Relaxed crystal structures

CdBe2Se3 (Fdd2), relaxed in HSE06:
{"group": "Fdd2", "cell": {"a": 7.803, "b": 23.326, "c": 10.757}, "sites": [["Cd", "16b", 0.0051, 0.1721, 0], ["Be", "8a", 0, 0, 0.0006], ["Be", "8a", 0, 0, 0.4991], ["Be", "16b", 0.0013, 0.1648, 0.4975], ["Se", "16b", 0.0033, 0.2636, 0.1393], ["Se", "16b", 0.0274, 0.4244, 0.6218], ["Se", "16b", 0.0284, 0.082, 0.6103]]}
